Relaxed structures from a DFT study of these cases:
- Ga in place of one W atom in the top plane of the W(100) surface
- Ga in place of one W atom 1.5 Å below the W(100) surface
- Ga in place of one W atom 3.1 Å below the W(100) surface
- Ga in place of one W atom 4.6 Å below the W(100) surface

They can include metastable forms, forms that only their symmetry keeps from distorting, and reference structures, such as a clean host or a free molecule. Many lattices were held, and may come from another functional. Learned potentials proposed many of the starting structures, and made any amorphous part.

A slab (1 Ga and 55 W atoms), relaxed in rev-vdW-DF2 with the first 16 atoms held:
56
Lattice="8.9724 0 0 0 8.9724 0 0 0 23" pbc="T T F"
W 2.243 0 5.5
W 6.729 0 5.5
W 0 2.243 5.5
W 4.486 2.243 5.5
W 2.243 4.486 5.5
W 6.729 4.486 5.5
W 0 6.729 5.5
W 4.486 6.729 5.5
W 0 0 7.086
W 4.486 0 7.086
W 2.243 2.243 7.086
W 6.729 2.243 7.086
W 0 4.486 7.086
W 4.486 4.486 7.086
W 2.243 6.729 7.086
W 6.729 6.729 7.086
W 2.243 0 8.656
W 6.729 0 8.656
W 0 2.243 8.662
W 4.486 2.243 8.675
W 2.243 4.486 8.656
W 6.729 4.486 8.656
W 0 6.729 8.659
W 4.486 6.729 8.662
W 0 0.002 10.252
W 4.486 0.006 10.251
W 2.249 2.243 10.251
W 6.723 2.243 10.251
W 0 4.484 10.252
W 4.486 4.48 10.251
W 2.245 6.729 10.252
W 6.727 6.729 10.252
W 2.245 0.002 11.803
W 6.727 0.002 11.803
W 0 2.242 11.805
W 2.245 4.484 11.803
W 6.727 4.484 11.803
W 0 6.729 11.806
W 4.486 6.729 11.805
W 4.486 2.243 11.852
W 2.229 2.243 13.431
W 6.743 2.243 13.432
W 0 4.487 13.444
W 4.486 4.5 13.431
W 2.242 6.73 13.445
W 6.73 6.73 13.445
W 0 8.97 13.446
W 4.486 8.958 13.432
W 2.242 0.002 14.83
W 6.731 0 14.83
W 0 2.241 14.831
W 2.24 4.491 14.83
W 6.732 4.491 14.83
W 0 6.723 14.826
W 4.487 6.726 14.831
Ga 4.486 2.243 15.037

A slab (1 Ga and 55 W atoms), relaxed in rev-vdW-DF2 with the first 16 atoms held:
56
Lattice="8.9724 0 0 0 8.9724 0 0 0 23" pbc="T T F"
W 2.243 0 5.5
W 6.729 0 5.5
W 0 2.243 5.5
W 4.486 2.243 5.5
W 2.243 4.486 5.5
W 6.729 4.486 5.5
W 0 6.729 5.5
W 4.486 6.729 5.5
W 0 0 7.086
W 4.486 0 7.086
W 2.243 2.243 7.086
W 6.729 2.243 7.086
W 0 4.486 7.086
W 4.486 4.486 7.086
W 2.243 6.729 7.086
W 6.729 6.729 7.086
W 4.481 2.243 8.648
W 2.243 4.481 8.647
W 2.241 0 8.656
W 6.731 0.002 8.663
W 0 2.241 8.656
W 6.733 4.484 8.662
W 0.002 6.73 8.663
W 4.483 6.733 8.662
W 4.485 0.006 10.247
W 6.723 2.242 10.247
W 0.006 4.485 10.247
W 4.493 4.493 10.236
W 2.242 6.723 10.247
W 6.732 6.732 10.245
W 2.242 2.242 10.281
W 8.97 8.97 10.25
W 4.485 2.257 11.788
W 8.941 2.257 11.816
W 2.257 4.485 11.788
W 6.757 4.49 11.816
W 8.956 6.732 11.833
W 4.49 6.757 11.816
W 2.257 8.941 11.816
W 6.732 8.957 11.833
W 0.047 0.046 13.423
W 6.673 2.222 13.403
W 4.529 4.529 13.356
W 2.222 6.674 13.403
W 6.717 6.719 13.426
W 4.458 0.066 13.451
Ga 2.141 2.141 13.482
W 0.067 4.458 13.451
W 8.662 2.3 14.931
W 4.411 2.468 14.859
W 6.861 4.317 14.88
W 2.471 4.412 14.861
W 4.313 6.855 14.88
W 8.838 6.916 14.892
W 2.301 8.662 14.932
W 6.922 8.847 14.892

A slab (1 Ga and 55 W atoms), relaxed in rev-vdW-DF2 with the first 16 atoms held:
56
Lattice="8.9724 0 0 0 8.9724 0 0 0 23" pbc="T T F"
W 2.243 0 5.5
W 6.729 0 5.5
W 0 2.243 5.5
W 4.486 2.243 5.5
W 2.243 4.486 5.5
W 6.729 4.486 5.5
W 0 6.729 5.5
W 4.486 6.729 5.5
W 0 0 7.086
W 4.486 0 7.086
W 2.243 2.243 7.086
W 6.729 2.243 7.086
W 0 4.486 7.086
W 4.486 4.486 7.086
W 2.243 6.729 7.086
W 6.729 6.729 7.086
W 2.244 0.005 8.652
W 6.733 0.001 8.661
W 0 2.243 8.659
W 4.478 2.243 8.651
W 2.244 4.481 8.652
W 6.733 4.485 8.661
W 0.003 6.729 8.663
W 4.481 6.729 8.663
W 4.49 0.001 10.24
W 6.717 2.243 10.242
W 4.49 4.486 10.24
W 6.732 6.729 10.243
W 2.241 2.243 10.287
W 0.005 4.487 10.25
W 2.241 6.729 10.252
W 0.005 8.971 10.25
W 4.485 2.243 11.795
W 8.921 2.243 11.816
W 2.267 4.516 11.805
W 6.754 4.489 11.817
W 4.482 6.729 11.818
W 8.956 6.729 11.832
W 2.267 8.943 11.805
W 6.754 8.97 11.817
W 0.075 0.025 13.445
Ga 2.05 2.243 13.417
W 6.664 2.243 13.416
W 0.075 4.461 13.445
W 4.535 4.488 13.384
W 2.201 6.729 13.439
W 6.706 6.729 13.405
W 4.535 8.971 13.384
W 4.201 2.243 14.835
W 6.968 0.019 14.887
W 8.642 2.243 14.935
W 2.515 4.509 14.879
W 6.968 4.467 14.887
W 4.243 6.73 14.886
W 8.691 6.729 14.899
W 2.514 8.949 14.879

A slab (1 Ga and 55 W atoms), relaxed in rev-vdW-DF2 with the first 16 atoms held:
56
Lattice="8.9724 0 0 0 8.9724 0 0 0 23" pbc="T T F"
W 2.243 0 5.5
W 6.729 0 5.5
W 0 2.243 5.5
W 4.486 2.243 5.5
W 2.243 4.486 5.5
W 6.729 4.486 5.5
W 0 6.729 5.5
W 4.486 6.729 5.5
W 0 0 7.086
W 4.486 0 7.086
W 2.243 2.243 7.086
W 6.729 2.243 7.086
W 0 4.486 7.086
W 4.486 4.486 7.086
W 2.243 6.729 7.086
W 6.729 6.729 7.086
W 2.246 0 8.669
W 6.729 0 8.661
W 0 2.245 8.658
W 4.482 2.244 8.659
W 2.244 4.486 8.694
W 6.732 4.486 8.67
W 0 6.727 8.658
W 4.482 6.729 8.659
W 4.492 0 10.245
W 8.965 0 10.244
W 2.24 2.224 10.238
W 6.728 2.238 10.248
W 4.512 4.486 10.234
W 8.956 4.486 10.239
W 2.24 6.748 10.238
W 6.728 6.734 10.248
W 2.255 0 11.813
W 6.741 0 11.817
W 8.963 2.245 11.814
W 4.462 2.259 11.814
Ga 2.28 4.486 11.786
W 6.753 4.486 11.818
W 4.462 6.713 11.813
W 8.963 6.727 11.814
W 0.036 0 13.415
W 4.524 0 13.42
W 2.209 2.23 13.424
W 6.697 2.243 13.427
W 0.035 4.486 13.426
W 4.555 4.486 13.437
W 2.209 6.742 13.424
W 6.697 6.729 13.427
W 2.455 4.486 14.826
W 2.484 0 14.894
W 6.976 -0.001 14.9
W 4.268 2.227 14.87
W 8.734 2.211 14.89
W 6.993 4.486 14.901
W 4.269 6.746 14.87
W 8.734 6.762 14.89

A slab (1 Ga and 55 W atoms), relaxed in rev-vdW-DF2 with the first 16 atoms held:
56
Lattice="8.9724 0 0 0 8.9724 0 0 0 23" pbc="T T F"
W 2.243 0 5.5
W 6.729 0 5.5
W 0 2.243 5.5
W 4.486 2.243 5.5
W 2.243 4.486 5.5
W 6.729 4.486 5.5
W 0 6.729 5.5
W 4.486 6.729 5.5
W 0 0 7.086
W 4.486 0 7.086
W 2.243 2.243 7.086
W 6.729 2.243 7.086
W 0 4.486 7.086
W 4.486 4.486 7.086
W 2.243 6.729 7.086
W 6.729 6.729 7.086
W 2.246 0.017 8.643
W 2.245 4.469 8.643
W 4.5 6.729 8.645
W 8.953 6.729 8.645
W 6.732 0.005 8.662
W 4.489 2.243 8.661
W 8.965 2.243 8.663
W 6.732 4.481 8.662
W 2.243 2.243 10.249
W 6.728 2.243 10.248
W 0.019 4.503 10.243
W 4.474 4.499 10.245
Ga 2.231 6.729 10.244
W 6.721 6.729 10.244
W 0.019 8.956 10.243
W 4.474 8.96 10.245
W 2.261 0.025 11.832
W 6.743 0.006 11.819
W 4.476 2.243 11.823
W 8.95 2.243 11.814
W 2.26 4.461 11.832
W 6.743 4.48 11.819
W 4.478 6.729 11.836
W 8.931 6.729 11.833
W 0.041 0.003 13.418
W 4.53 0.002 13.421
W 2.191 2.243 13.423
W 6.695 2.243 13.426
W 0.041 4.483 13.418
W 4.53 4.484 13.421
W 2.206 6.729 13.368
W 6.692 6.729 13.408
W 4.224 2.243 14.89
W 8.737 2.243 14.885
W 2.494 4.517 14.899
W 6.979 4.513 14.888
W 4.193 6.729 14.905
W 8.723 6.73 14.898
W 2.494 8.942 14.899
W 6.98 8.946 14.888
